Relaxed surfaces of N29Hf15Sc13 (R3m)

Miller indices refer to the conventional cell with roughly a = 3.2 Å, c = 221.1 Å. A slab's termination, or an adsorbate's site, needn't be the most stable one. Unless it was free, the lattice is the bulk crystal's, which may come from another functional.

A (0001) slab (15 Hf, 29 N and 13 Sc atoms), relaxed in r2SCAN+rVV10 with the first 49 atoms held:
57
Lattice="3.2044 0 0 -1.6022 2.7751 0 0 0 86.8202" pbc="T T F"
N 0 1.85 12.274
Sc 1.602 0.925 13.625
N 0 0 14.926
Hf 0 1.85 16.192
N 1.602 0.925 17.469
Sc 0 0 18.79
N 0 1.85 20.106
Hf 1.602 0.925 21.378
N 0 0 22.646
Sc 0 1.85 23.967
N 1.602 0.925 25.287
Hf 0 0 26.557
N 0 1.85 27.825
Sc 1.602 0.925 29.147
N 0 0 30.465
Hf 0 1.85 31.735
N 1.602 0.925 33.005
Sc 0 0 34.32
N 0 1.85 35.647
Hf 1.602 0.925 36.914
N 0 0 38.18
Sc 0 1.85 39.504
N 1.602 0.925 40.824
Hf 0 0 42.092
N 0 1.85 43.36
Sc 1.602 0.925 44.681
N 0 0 46.003
Hf 0 1.85 47.27
N 1.602 0.925 48.539
Sc 0 0 49.862
N 0 1.85 51.179
Hf 1.602 0.925 52.451
N 0 0 53.718
Sc 0 1.85 55.036
N 1.602 0.925 56.36
Hf 0 0 57.627
N 0 1.85 58.895
Sc 1.602 0.925 60.215
N 0 0 61.538
Hf 0 1.85 62.805
N 1.602 0.925 64.074
Sc 0 0 65.392
N 0 1.85 66.717
Hf 1.602 0.925 67.986
N 0 0 69.249
Sc 0 1.85 70.571
N 1.602 0.925 71.904
Hf 0 0 73.167
N 0 1.85 74.399
N 0 0 7.399
Hf 0 1.85 8.162
N 1.602 0.925 9.822
Hf 0 0 11.008
Sc 1.602 0.925 75.924
N 0 0 76.961
Hf 0 1.85 78.617
N 1.602 0.925 79.381

A (1 0 -1 10) slab (60 Hf, 116 N and 52 Sc atoms), relaxed in r2SCAN+rVV10 with the first 87 atoms held:
228
Lattice="3.2044 0 0 0 74.2646 0 0 0 26.1697" pbc="T T F"
Hf 0 56.238 11.013
N 1.602 18.437 11.097
N 0 70.522 11.085
Sc 1.602 32.774 11.162
N 1.602 47.107 11.227
Hf 0 9.298 11.312
Hf 1.602 61.495 11.286
N 0 23.69 11.37
Sc 0 38.025 11.435
N 1.602 0.558 11.477
N 0 52.359 11.5
Hf 1.602 14.558 11.584
N 1.602 28.946 11.643
Hf 0 66.751 11.558
Sc 1.602 43.281 11.708
N 0 5.41 11.801
N 1.602 57.613 11.773
Hf 1.602 72.236 11.802
Hf 0 19.812 11.857
N 0 34.198 11.916
Sc 0 48.531 11.981
N 0 62.863 12.046
N 1.602 10.68 12.071
Hf 1.602 25.065 12.13
N 1.602 39.453 12.188
Hf 0 1.273 12.32
N 0 15.932 12.344
Sc 1.602 53.784 12.254
N 1.602 68.088 12.323
Hf 0 30.319 12.403
N 0 44.703 12.461
Sc 0 59.036 12.527
Sc 1.602 6.865 12.55
N 1.602 21.185 12.617
N 0 73.086 12.628
Hf 1.602 35.572 12.676
N 1.602 49.959 12.734
Sc 0 12.105 12.825
Sc 1.602 64.29 12.8
N 0 26.44 12.89
Hf 0 40.824 12.948
N 1.602 3.121 13.02
N 0 55.212 13.007
Sc 1.602 17.358 13.097
Sc 0 69.663 13.057
N 1.602 31.69 13.163
Hf 1.602 46.081 13.221
N 0 8.271 13.306
N 1.602 60.466 13.28
Sc 0 22.612 13.37
N 0 36.945 13.435
Hf 0 51.331 13.494
N 1.602 13.527 13.578
Sc 1.602 27.86 13.644
N 0 65.728 13.551
N 1.602 42.199 13.708
Hf 0 4.356 13.797
Hf 1.602 56.584 13.767
N 1.602 70.867 13.838
N 0 18.783 13.851
Sc 0 33.119 13.916
N 0 47.453 13.981
Hf 0 61.84 14.039
Hf 1.602 9.643 14.066
N 1.602 24.036 14.124
N 0 0.904 14.231
Sc 1.602 38.371 14.189
Hf 0 14.904 14.338
N 1.602 52.705 14.254
Hf 1.602 67.096 14.312
N 0 29.292 14.396
Sc 0 43.627 14.461
N 0 57.958 14.527
N 1.602 5.756 14.554
Hf 1.602 20.158 14.611
Hf 0 72.582 14.555
N 1.602 34.544 14.669
Sc 1.602 48.876 14.735
N 0 11.025 14.825
N 1.602 63.209 14.8
Hf 0 25.41 14.883
N 0 39.798 14.942
Sc 0 54.13 15.007
Hf 1.602 1.619 15.073
N 1.602 16.278 15.098
N 0 68.433 15.076
Hf 1.602 30.665 15.156
Sc 1.602 16.716 7.788
N 0 54.677 7.766
Hf 1.602 45.455 7.867
N 0 7.699 8.05
Sc 0 21.974 8.036
N 1.602 59.945 8.031
Hf 0 50.649 8.114
N 0 36.505 8.225
N 1.602 12.952 8.323
Sc 1.602 27.22 8.307
Hf 1.602 55.791 8.277
N 0 65.183 8.308
N 0 1.233 8.36
N 0 18.048 8.425
N 1.602 41.674 8.474
N 0 46.728 8.514
Hf 0 3.267 8.627
Hf 1.602 8.828 8.593
Sc 0 32.481 8.568
Sc 1.602 37.677 8.643
Hf 0 61.055 8.553
N 1.602 70.176 8.552
N 1.602 23.303 8.687
Hf 0 14.072 8.764
Sc 0 42.811 8.832
N 1.602 51.915 8.78
Hf 1.602 66.311 8.823
N 1.602 4.638 8.986
N 0 28.552 8.959
Hf 0 71.332 9.046
Hf 1.602 19.409 9.123
N 0 57.224 9.133
N 1.602 33.772 9.221
Sc 1.602 48.174 9.244
Hf 1.602 0.446 9.408
N 0 10.258 9.426
Hf 0 24.656 9.398
Sc 0 53.43 9.398
N 1.602 62.476 9.415
Sc 0 6.401 9.576
N 0 39.098 9.592
Sc 1.602 58.648 9.613
N 1.602 72.739 9.614
N 1.602 15.645 9.65
Hf 1.602 29.907 9.67
N 1.602 44.455 9.683
N 0 67.662 9.713
Hf 0 35.282 9.757
Sc 1.602 11.708 9.933
N 0 20.846 9.883
Sc 0 63.908 9.89
Hf 1.602 40.461 10.033
N 0 49.628 9.966
N 1.602 26.092 10.155
N 1.602 54.867 10.241
Sc 1.602 69.108 10.243
Sc 0 16.984 10.393
N 0 31.353 10.414
N 1.602 7.87 10.507
Hf 0 45.748 10.507
N 0 60.127 10.519
N 0 2.834 10.552
Sc 1.602 22.222 10.654
N 1.602 36.577 10.721
N 0 13.201 10.841
Hf 1.602 50.97 10.759
N 1.602 65.365 10.809
Sc 0 27.475 10.926
N 0 41.871 11.019
Hf 1.602 4.035 11.129
N 1.602 45.034 15.151
Sc 1.602 59.434 15.247
Sc 0 7.243 15.268
N 0 21.519 15.377
Hf 0 35.932 15.41
N 0 50.326 15.449
Sc 1.602 12.487 15.526
Sc 0 64.701 15.534
N 1.602 73.465 15.482
N 1.602 26.773 15.654
Hf 1.602 41.157 15.663
Sc 1.602 69.999 15.705
N 0 3.394 15.845
N 1.602 55.554 15.757
N 0 32.034 15.928
N 1.602 8.644 16.041
Sc 0 17.739 15.982
N 0 60.824 16.019
Hf 0 46.442 16.138
N 1.602 37.275 16.204
N 0 13.823 16.272
Sc 1.602 22.994 16.284
N 1.602 66.129 16.315
N 0 71.117 16.327
Hf 1.602 51.622 16.413
N 1.602 19.171 16.473
N 0 42.449 16.487
Hf 0 57.004 16.503
Sc 0 28.255 16.556
N 1.602 47.806 16.578
Hf 1.602 4.85 16.677
Hf 0 10.073 16.79
N 0 24.416 16.757
Sc 1.602 33.474 16.771
Hf 1.602 62.276 16.779
Sc 0 38.73 16.926
N 0 53.134 16.948
N 1.602 29.676 17.038
Hf 0 67.644 17.126
N 0 6.274 17.207
Hf 1.602 15.395 17.166
N 1.602 58.361 17.212
N 1.602 1.184 17.315
Hf 0 20.583 17.344
Sc 1.602 44.093 17.339
N 0 34.987 17.389
N 1.602 11.433 17.496
Sc 0 49.228 17.526
N 0 63.644 17.486
Hf 1.602 73.389 17.535
N 0 16.511 17.612
Hf 1.602 25.849 17.617
Sc 1.602 54.424 17.601
N 1.602 40.176 17.654
N 0 45.23 17.696
Hf 0 2.507 17.849
N 1.602 68.998 17.771
Sc 1.602 7.566 17.902
N 1.602 21.695 17.864
Hf 0 31.112 17.893
N 1.602 50.4 17.945
Sc 0 59.7 17.865
Sc 0 12.763 18.137
N 0 26.954 18.14
Hf 1.602 36.254 18.055
Sc 1.602 64.991 18.141
Sc 0 70.602 18.211
N 1.602 3.759 18.335
Hf 0 41.45 18.303
N 1.602 32.226 18.403
N 0 72.655 18.564

A (10-17) slab (60 Hf, 116 N and 52 Sc atoms), relaxed in r2SCAN+rVV10 with the first 86 atoms held:
228
Lattice="3.2044 0 0 -1.6022 73.9702 0 0 0 26.0131" pbc="T T F"
N 1.602 43.528 10.94
Sc 1.602 21.418 11.026
Sc 0 52.61 11.07
N 0 73.663 11.078
Hf 0 8.432 11.238
N 0 30.498 11.156
N 1.602 61.69 11.201
Hf 1.602 39.633 11.282
Hf 0 71.066 11.306
N 1.602 17.573 11.363
N 0 48.77 11.408
Sc 0 26.652 11.494
Sc 1.602 57.848 11.539
N 0 4.529 11.581
N 1.602 35.739 11.624
Hf 1.602 13.679 11.706
Hf 0 44.876 11.75
N 0 66.901 11.672
N 0 22.813 11.832
Hf 0 0.376 11.946
N 1.602 54.009 11.876
N 1.602 9.785 12.048
Sc 1.602 31.898 11.962
Sc 0 63.088 12.007
N 0 40.979 12.092
Hf 0 18.919 12.174
Hf 1.602 50.113 12.218
N 1.602 71.885 12.162
N 1.602 28.055 12.3
N 0 59.249 12.344
Sc 1.602 5.956 12.384
Sc 0 37.135 12.43
N 0 15.024 12.516
Sc 1.602 68.449 12.464
Hf 1.602 24.158 12.642
N 1.602 46.219 12.561
N 1.602 2.197 12.715
Hf 0 55.352 12.687
N 0 33.293 12.768
N 1.602 64.497 12.812
Sc 0 11.182 12.854
Sc 1.602 42.378 12.898
N 1.602 20.263 12.984
N 0 51.457 13.029
Hf 0 29.398 13.11
N 0 7.333 13.192
N 1.602 38.534 13.236
Hf 1.602 60.594 13.154
Sc 1.602 16.42 13.322
N 0 69.622 13.29
Sc 0 47.613 13.367
Hf 0 3.402 13.537
N 0 25.504 13.452
N 1.602 56.697 13.497
Hf 1.602 34.638 13.578
Hf 0 65.837 13.622
N 1.602 12.574 13.66
N 0 43.771 13.704
Sc 0 21.661 13.79
Sc 1.602 52.853 13.835
N 1.602 73.906 13.842
N 1.602 30.741 13.921
Hf 1.602 8.675 14.002
Hf 0 39.876 14.046
N 0 61.933 13.965
N 0 17.816 14.128
Hf 1.602 71.309 14.07
N 1.602 49.013 14.172
N 1.602 4.772 14.345
Sc 1.602 26.895 14.259
Sc 0 58.091 14.303
N 0 35.982 14.389
N 1.602 67.144 14.436
Hf 0 13.922 14.47
Hf 1.602 45.119 14.514
N 1.602 23.056 14.596
N 0 54.251 14.64
Hf 1.602 0.619 14.71
Sc 0 32.141 14.726
N 0 10.028 14.812
Sc 1.602 63.331 14.771
Hf 1.602 19.162 14.938
N 1.602 41.222 14.857
N 0 72.128 14.927
Hf 0 50.356 14.983
N 0 28.298 15.064
Hf 0 28.978 7.735
N 0 51.211 7.809
Hf 1.602 60.169 7.783
N -0.002 6.942 7.923
Sc 1.602 15.971 7.99
N 1.602 38.2 7.981
Sc 0 47.172 8.041
N -0.037 69.268 7.965
N 1.588 0.928 8.107
N 0 25.159 8.193
Hf 1.602 34.158 8.178
N 1.602 56.363 8.247
Hf -0.002 65.332 8.217
Hf 0.023 2.384 8.281
Sc 1.602 52.368 8.265
N 1.602 12.193 8.388
Sc 0 21.228 8.424
N 1.602 30.226 8.433
N 0 43.392 8.42
Hf 1.6 8.043 8.511
Hf 0 39.299 8.532
N -0.001 61.405 8.462
Hf 1.593 70.388 8.465
Sc 1.602 26.301 8.579
Sc 0 57.486 8.643
N 0 17.281 8.675
N 1.602 48.444 8.724
N 1.593 3.931 8.814
Hf 0 13.296 8.869
N 0 35.397 8.889
Hf 1.602 44.489 8.907
N 1.596 66.564 8.948
N -0.149 71.994 8.978
N 1.602 22.477 9.137
Sc 0 31.638 9.216
Hf 1.274 73.56 9.185
Sc -0.005 5.525 9.348
Hf 0 49.935 9.297
N 0 53.751 9.269
Sc 1.601 62.836 9.252
N 0 9.453 9.393
Hf 1.602 18.613 9.425
N 1.602 40.684 9.45
N 0 27.898 9.503
Sc 1.602 36.893 9.561
N 1.602 59.102 9.557
Sc -0.012 68.084 9.616
Hf 0 23.957 9.744
N 1.602 14.834 9.813
Hf 1.602 55.095 9.759
Sc 1.602 10.889 9.947
N 0 46.037 9.86
N 1.602 33.068 9.99
Sc 0 42.096 9.995
N -0.002 64.255 10.036
N -0.007 1.875 10.215
N 0 20.03 10.228
N 1.602 51.193 10.307
N 1.601 7.039 10.397
Hf 1.602 29.161 10.386
Hf 0 60.363 10.434
N 1.587 69.512 10.419
N 0 38.292 10.462
Sc 0 16.146 10.604
Sc 1.602 47.375 10.642
N 1.602 25.253 10.715
Hf 1.599 3.153 10.823
Hf 0 34.383 10.833
N 0 56.468 10.797
N 0 12.348 10.913
Hf 1.6 65.575 10.877
N 1.602 59.47 15.037
Sc -0.002 6.222 15.12
Sc 1.602 37.386 15.164
Sc 0.045 68.705 15.196
N 1.602 15.242 15.258
N 0 46.445 15.313
Hf 0 24.386 15.365
Hf 1.602 55.577 15.413
N -0.007 2.312 15.548
N 1.602 33.563 15.49
N 0.005 64.777 15.504
Sc 1.602 11.457 15.568
Sc 0 42.652 15.614
N 0 20.492 15.761
N 1.602 51.672 15.82
N 1.653 69.927 15.79
N 1.601 7.589 15.939
N 0 38.766 15.983
Hf 1.602 29.66 16.058
Hf 0 60.875 16.101
Sc 0 16.692 16.215
N 1.602 25.653 16.244
Sc 1.602 47.845 16.21
N 0 56.838 16.282
Hf 1.595 3.751 16.443
N 0 12.763 16.36
N 1.602 43.96 16.414
N 0 31.016 16.535
Hf 0 34.822 16.497
Sc 0 53.107 16.591
N 1.603 62.208 16.564
Hf 1.627 66.24 16.618
Hf -0.001 8.993 16.741
Sc 1.602 21.879 16.653
N 1.602 18.098 16.767
Hf 1.602 40.18 16.791
N 0 49.346 16.904
Hf -1.279 71.998 16.863
N -0.005 5.145 17.026
N -0.003 73.848 16.959
N 1.602 36.311 17.082
N 0.03 67.655 17.123
Sc 0 27.285 17.168
Sc 1.602 58.462 17.185
Hf 1.602 14.298 17.309
N 0 23.382 17.312
Hf 0 45.497 17.361
N 1.602 54.525 17.366
Hf -0.016 1.318 17.486
N 1.602 10.328 17.495
Sc 1.602 32.395 17.534
N 0 41.51 17.543
Sc 0.012 63.699 17.521
N 1.602 28.403 17.581
Hf 1.602 50.577 17.629
N 0 59.576 17.59
Hf 0 19.481 17.69
Sc 1.661 69.297 17.718
Sc 1.6 6.437 17.756
N 0 15.398 17.79
Sc 0 37.568 17.78
N 1.602 46.607 17.832
N 0.12 70.879 17.86
N 1.591 2.519 18.021
Hf 1.602 24.614 18.021
N 0 33.554 17.991
N 1.614 64.828 17.997
Hf 0 55.78 18.06
Sc 0 11.631 18.186
N 1.602 20.58 18.239
Sc 1.602 42.822 18.23

A (10-14) slab (60 Hf, 116 N and 52 Sc atoms), relaxed in r2SCAN+rVV10 with the first 87 atoms held:
228
Lattice="3.2044 0 0 0 73.7791 0 0 0 26.039" pbc="T T F"
N 0 0.631 10.984
Sc 0 37.858 10.967
N 1.602 54.74 11.045
Sc 1.602 17.124 11.082
Hf 0 71.807 11.115
N 0 34.006 11.16
Hf 1.602 50.834 11.242
N 1.602 13.268 11.276
N 0 67.631 11.324
Hf 0 30.101 11.356
N 1.602 46.93 11.438
Hf 1.602 9.359 11.472
Sc 0 63.809 11.516
N 0 26.197 11.553
Sc 1.602 43.079 11.631
N 1.602 5.445 11.668
Sc 0 22.343 11.746
N 0 59.959 11.71
N 1.602 39.225 11.824
Hf 1.602 1.282 11.877
N 0 18.489 11.94
Hf 0 56.052 11.906
Hf 1.602 35.319 12.021
N 1.602 72.593 12.001
Hf 0 14.584 12.136
N 0 52.147 12.102
N 1.602 31.412 12.217
Sc 1.602 69.148 12.174
N 0 10.68 12.332
Sc 0 48.293 12.295
Sc 1.602 27.557 12.41
N 1.602 65.186 12.373
Sc 0 6.841 12.524
N 0 44.441 12.489
N 1.602 23.707 12.604
Hf 1.602 61.273 12.57
N 0 3.072 12.714
Hf 0 40.536 12.685
Hf 1.602 19.803 12.8
N 1.602 57.365 12.766
N 0 36.632 12.881
N 1.602 15.898 12.996
Sc 1.602 53.512 12.959
N 0 70.29 13.043
Sc 0 32.781 13.074
Sc 1.602 12.046 13.189
N 1.602 49.662 13.153
Hf 0 66.494 13.234
N 0 28.928 13.268
Hf 1.602 45.758 13.349
N 1.602 8.187 13.383
N 0 62.581 13.43
Hf 0 25.021 13.464
N 1.602 41.85 13.545
Hf 1.602 4.245 13.581
Sc 0 58.729 13.624
N 0 21.116 13.66
Sc 1.602 37.997 13.739
N 1.602 0.77 13.755
N 0 54.879 13.817
Sc 0 17.263 13.853
N 1.602 34.145 13.932
Hf 1.602 71.946 13.886
N 0 13.407 14.047
Hf 0 50.973 14.013
Hf 1.602 30.24 14.128
N 1.602 67.77 14.096
Hf 0 9.498 14.243
N 0 47.069 14.209
N 1.602 26.336 14.324
Sc 1.602 63.948 14.288
N 0 5.585 14.44
Sc 0 43.218 14.403
Sc 1.602 22.482 14.518
N 1.602 60.098 14.481
Hf 0 1.421 14.649
N 0 39.364 14.596
N 1.602 18.628 14.711
Hf 1.602 56.191 14.677
Hf 0 35.458 14.792
N 0 72.732 14.773
Hf 1.602 14.723 14.907
N 1.602 52.286 14.873
Sc 0 69.287 14.946
N 0 31.551 14.988
N 1.602 10.82 15.103
Sc 1.602 48.432 15.067
Sc 0 32.536 7.727
N 0 69.992 7.709
Sc 1.602 11.781 7.85
Hf 0 66.233 7.831
N 1.602 1.554 7.918
N 1.602 49.532 7.89
N 0 28.734 7.99
Hf 1.602 45.51 7.956
N 1.602 7.95 8.09
Hf 0 24.799 8.077
N 0 62.413 8.155
Hf 1.602 71.155 8.242
Hf 1.602 3.566 8.345
N 1.602 41.693 8.274
Sc 0 58.487 8.289
N 0 20.961 8.389
Sc 1.602 37.766 8.358
Sc 0 17.027 8.474
Hf 1.602 29.83 8.493
N 1.602 33.816 8.462
Hf 0 50.611 8.478
N 0 54.697 8.521
Hf 0 9.052 8.624
N 0 13.065 8.579
Sc 1.602 63.536 8.575
N 1.602 67.343 8.594
Sc 0 42.816 8.705
N 0 46.705 8.712
N 0 4.881 8.816
Sc 1.602 22.086 8.815
N 1.602 25.969 8.841
Hf 0 0.699 8.91
N 0 72.489 8.931
Hf 1.602 55.774 9.05
N 1.602 59.713 9.035
N 0 38.987 9.122
N 1.602 18.251 9.236
Hf 0 35.12 9.264
Hf 1.602 14.376 9.377
Sc 1.602 48.183 9.433
N 1.602 51.958 9.449
Sc 0 68.895 9.363
N 0 31.328 9.499
Sc 1.602 6.617 9.576
N 1.602 10.563 9.603
Sc 0 27.461 9.583
N 0 65.111 9.584
N 1.602 44.389 9.687
Hf 0 61.173 9.678
N 0 23.661 9.799
Hf 1.602 40.438 9.782
Hf 0 19.702 9.895
Sc 0 53.343 10.048
N 1.602 36.502 10.119
N 0 57.281 10.066
N 1.602 2.967 10.227
N 0 15.762 10.232
N 1.602 70.199 10.185
Sc 1.602 32.605 10.348
N 0 49.533 10.371
Sc 0 11.86 10.466
N 1.602 28.808 10.511
Hf 1.602 66.333 10.506
N 0 8.01 10.589
Hf 0 45.623 10.622
Hf 1.602 24.888 10.742
N 1.602 62.442 10.683
N 0 41.705 10.8
Hf 0 4.118 10.9
N 1.602 20.972 10.915
Sc 1.602 58.588 10.9
Sc 0 27.707 15.135
N 0 65.373 15.127
N 1.602 44.589 15.234
Sc 1.602 6.994 15.254
N 0 23.854 15.344
Hf 0 61.41 15.285
Hf 1.602 40.671 15.412
N 1.602 3.116 15.547
Hf 0 19.936 15.527
N 0 57.487 15.523
N 1.602 70.415 15.596
N 1.602 36.76 15.663
Sc 0 53.687 15.686
N 0 16.024 15.777
N 0 49.79 15.915
N 1.602 29.014 15.97
Sc 1.602 32.949 15.986
N 0 8.299 16.088
Sc 0 12.218 16.093
N 1.602 62.657 16.221
Hf 1.602 66.771 16.221
N 0 41.904 16.347
Hf 0 45.855 16.252
Hf 1.602 25.124 16.36
Hf 0 4.482 16.501
N 1.602 21.17 16.461
N 1.602 54.965 16.533
Sc 1.602 58.847 16.458
N 0 34.334 16.584
Sc 0 38.11 16.601
N 1.602 13.603 16.697
Sc 1.602 17.376 16.718
N 0 0.757 16.801
Hf 1.602 51.174 16.771
Hf 0 72.437 16.847
N 1.602 47.306 16.913
N 0 68.221 16.863
N 0 26.579 16.999
Hf 0 30.519 16.984
N 1.602 5.884 17.118
Hf 1.602 9.803 17.097
N 0 60.346 17.199
Sc 0 64.291 17.155
N 1.602 39.588 17.322
Sc 1.602 43.476 17.33
N 0 18.853 17.437
Sc 0 22.746 17.442
Hf 1.602 2.024 17.466
N 1.602 31.598 17.512
Hf 0 56.467 17.537
Sc 1.602 69.682 17.453
N 0 10.88 17.63
Hf 1.602 35.681 17.556
N 0 52.477 17.572
N 1.602 65.395 17.621
Hf 0 14.945 17.671
Sc 1.602 27.807 17.746
Sc 0 48.528 17.676
N 0 44.599 17.761
Sc 0 7.138 17.883
N 1.602 23.869 17.87
Hf 1.602 61.538 17.941
N 1.602 71.727 17.906
N 0 3.242 18.045
N 1.602 57.562 18.041
N 0 36.761 18.143
Hf 0 40.783 18.078
Hf 1.602 20.051 18.192
N 1.602 16.025 18.258
Sc 1.602 53.76 18.306

A (10-14) slab (60 Hf, 116 N and 52 Sc atoms), relaxed in r2SCAN+rVV10 with the first 87 atoms held:
228
Lattice="3.2044 0 0 0 73.7791 0 0 0 26.008" pbc="T T F"
N 0 49.523 10.936
Sc 0 11.906 10.972
Hf 1.602 66.355 11.017
N 1.602 28.789 11.051
Hf 0 45.618 11.132
N 0 8.048 11.166
Hf 1.602 24.882 11.247
N 1.602 62.441 11.213
N 0 41.711 11.328
Hf 0 4.106 11.364
N 1.602 20.977 11.443
Sc 1.602 58.59 11.406
N 0 0.631 11.538
Sc 0 37.858 11.521
Sc 1.602 17.124 11.636
N 1.602 54.74 11.6
N 0 34.006 11.715
Hf 0 71.807 11.669
N 1.602 13.268 11.83
Hf 1.602 50.834 11.796
Hf 0 30.101 11.911
N 0 67.631 11.879
Hf 1.602 9.359 12.026
N 1.602 46.93 11.992
N 0 26.197 12.107
Sc 0 63.809 12.071
N 1.602 5.445 12.223
Sc 1.602 43.079 12.185
Sc 0 22.343 12.3
N 0 59.959 12.264
Hf 1.602 1.282 12.432
N 1.602 39.225 12.379
N 0 18.489 12.494
Hf 0 56.052 12.46
Hf 1.602 35.319 12.575
N 1.602 72.593 12.556
Hf 0 14.584 12.69
N 0 52.147 12.656
Sc 1.602 69.148 12.729
N 1.602 31.412 12.771
Sc 0 48.293 12.85
N 0 10.68 12.886
N 1.602 65.186 12.928
Sc 1.602 27.557 12.965
N 0 44.441 13.043
Sc 0 6.841 13.079
Hf 1.602 61.273 13.124
N 1.602 23.707 13.158
Hf 0 40.536 13.239
N 0 3.072 13.268
N 1.602 57.365 13.32
Hf 1.602 19.803 13.354
N 0 36.632 13.435
Sc 1.602 53.512 13.514
N 1.602 15.898 13.55
Sc 0 32.781 13.629
N 0 70.29 13.598
Sc 1.602 12.046 13.744
N 1.602 49.662 13.707
N 0 28.928 13.822
Hf 0 66.494 13.788
N 1.602 8.187 13.937
Hf 1.602 45.758 13.903
Hf 0 25.021 14.018
N 0 62.581 13.985
Hf 1.602 4.245 14.135
N 1.602 41.85 14.099
N 0 21.116 14.214
Sc 0 58.729 14.178
N 1.602 0.77 14.31
Sc 1.602 37.997 14.293
Sc 0 17.263 14.408
N 0 54.879 14.371
Hf 1.602 71.946 14.441
N 1.602 34.145 14.486
N 0 13.407 14.601
Hf 0 50.973 14.568
Hf 1.602 30.24 14.682
N 1.602 67.77 14.65
Hf 0 9.498 14.798
N 0 47.069 14.764
Sc 1.602 63.948 14.842
N 1.602 26.336 14.878
N 0 5.585 14.994
Sc 0 43.218 14.957
N 1.602 60.098 15.036
Sc 1.602 22.482 15.072
Hf 1.602 61.037 7.736
Sc 0 6.498 7.759
Hf 0 40.29 7.847
N 0 44.314 7.781
N 1.602 23.579 7.896
Hf 1.602 19.556 7.961
N 1.602 57.211 8.058
N 1.602 73.704 8.139
N 0 2.554 8.157
N 0 36.471 8.168
Sc 1.602 53.267 8.179
N 0 70.303 8.158
N 1.602 15.738 8.278
Sc 0 32.533 8.292
Sc 1.602 11.801 8.365
Hf 1.602 45.394 8.368
N 1.602 49.477 8.411
Hf 0 66.295 8.361
N 1.602 7.823 8.463
Hf 0 24.659 8.483
N 0 28.743 8.527
Sc 0 58.337 8.486
N 0 62.272 8.476
Hf 1.602 3.612 8.636
Sc 1.602 37.594 8.597
N 1.602 41.487 8.602
Hf 1.602 71.659 8.564
Sc 0 16.861 8.71
N 0 20.751 8.717
Hf 0 50.556 8.939
N 0 54.496 8.923
N 1.602 33.761 9.039
N 0 13.027 9.127
Hf 1.602 29.821 9.055
N 1.602 67.376 9.09
Hf 0 0.616 9.151
Hf 0 9.143 9.252
Sc 0 42.964 9.322
N 0 46.741 9.34
Sc 1.602 63.647 9.285
Sc 1.602 22.23 9.437
N 0 5.387 9.486
N 1.602 26.005 9.455
N 1.602 59.902 9.466
N 0 39.17 9.577
Hf 1.602 55.954 9.565
N 1.602 18.435 9.692
Hf 0 35.217 9.679
Hf 1.602 14.482 9.785
Sc 0 69.174 9.828
N 0 72.319 9.751
Sc 1.602 48.126 9.937
N 1.602 52.061 9.954
N 1.602 10.541 10.119
Sc 0 27.391 10.053
N 0 31.327 10.069
N 0 65.081 10.121
N 1.602 44.316 10.261
Sc 1.602 6.635 10.354
N 0 23.58 10.376
Hf 0 61.142 10.391
Hf 1.602 40.404 10.513
N 1.602 3.026 10.628
Hf 0 19.669 10.627
N 0 57.218 10.582
N 1.602 36.487 10.695
N 0 15.748 10.803
Sc 0 53.369 10.791
Sc 1.602 32.634 10.904
N 1.602 70.127 10.867
N 0 39.367 15.124
N 1.602 18.635 15.239
Hf 1.602 56.18 15.186
Hf 0 35.451 15.297
Hf 0 1.067 15.433
Hf 1.602 14.716 15.416
N 1.602 52.266 15.415
Sc 0 69.267 15.437
N 0 31.532 15.528
N 0 72.742 15.543
Sc 1.602 48.469 15.576
N 1.602 10.802 15.668
Sc 0 27.736 15.691
N 0 65.367 15.665
N 1.602 44.574 15.805
N 0 23.839 15.92
Sc 1.602 6.972 15.987
Hf 1.602 40.636 16.143
N 0 57.403 16.117
Hf 0 61.43 16.09
N 1.602 36.679 16.24
N 1.602 70.406 16.208
N 1.602 2.878 16.303
Hf 0 19.902 16.257
Sc 0 53.613 16.344
N 0 15.946 16.353
N 0 49.746 16.425
N 1.602 29.013 16.54
Sc 1.602 32.88 16.456
N 0 8.372 16.588
Sc 0 12.145 16.606
N 1.602 62.763 16.598
Hf 0 45.954 16.661
Hf 1.602 25.221 16.775
N 0 42.086 16.802
Hf 1.602 66.667 16.753
N 1.602 21.353 16.917
Hf 0 4.533 17.065
N 1.602 55.107 17.085
Sc 1.602 59.006 17.105
N 0 34.371 17.198
Sc 0 38.253 17.224
N 1.602 13.632 17.328
Sc 1.602 17.521 17.336
Hf 1.602 51.243 17.432
N 0 68.131 17.403
N 1.602 5.633 17.526
Hf 0 30.51 17.546
N 1.602 47.258 17.462
Hf 1.602 9.715 17.56
N 0 26.525 17.576
Sc 1.602 43.309 17.565
N 0 60.105 17.555
Sc 0 64.152 17.633
Hf 0 72.182 17.564
N 0 0.646 17.712
Sc 0 22.575 17.68
N 1.602 39.378 17.65
N 0 18.645 17.765
Hf 0 56.284 17.847
N 0 52.339 17.936
N 1.602 31.607 18.049
Hf 1.602 35.541 17.963
Sc 1.602 69.486 18.016
Hf 1.602 1.864 18.054
N 0 10.798 18.145
Hf 0 14.821 18.082
N 1.602 65.275 18.138
Sc 0 48.539 18.198
Sc 1.602 27.805 18.312
N 1.602 71.51 18.622
